Relaxed surfaces of TeSe5Bi2Sb2 (P2/m)

Miller indices refer to the conventional cell with roughly a = 7.2 Å, b = 4.1 Å, c = 10.1 Å, beta = 103.6°. A slab's termination, or an adsorbate's site, needn't be the most stable one. Unless it was free, the lattice is the bulk crystal's, which may come from another functional.

A (001) slab (4 Bi, 4 Sb, 10 Se and 2 Te atoms), relaxed in r2SCAN+rVV10:
20
Lattice="4.1304 0 0 0 7.1472 0 0 0 31.458" pbc="T T F"
Se 0 2.286 7.222
Se 2.065 5.996 7.313
Sb 2.065 1.181 8.743
Bi 0 4.692 8.833
Se 2.065 3.578 10.799
Te 0 7.146 10.799
Bi 0 2.458 12.758
Sb 2.065 5.97 12.849
Se 2.065 1.164 14.294
Se 0 4.852 14.373
Se 0 7.139 17.085
Se 2.065 3.679 17.164
Sb 2.065 6.021 18.609
Bi 0 2.386 18.7
Se 2.065 1.265 20.659
Te 0 4.844 20.659
Bi 0 0.151 22.625
Sb 2.065 3.662 22.715
Se 2.065 5.995 24.145
Se 0 2.558 24.236
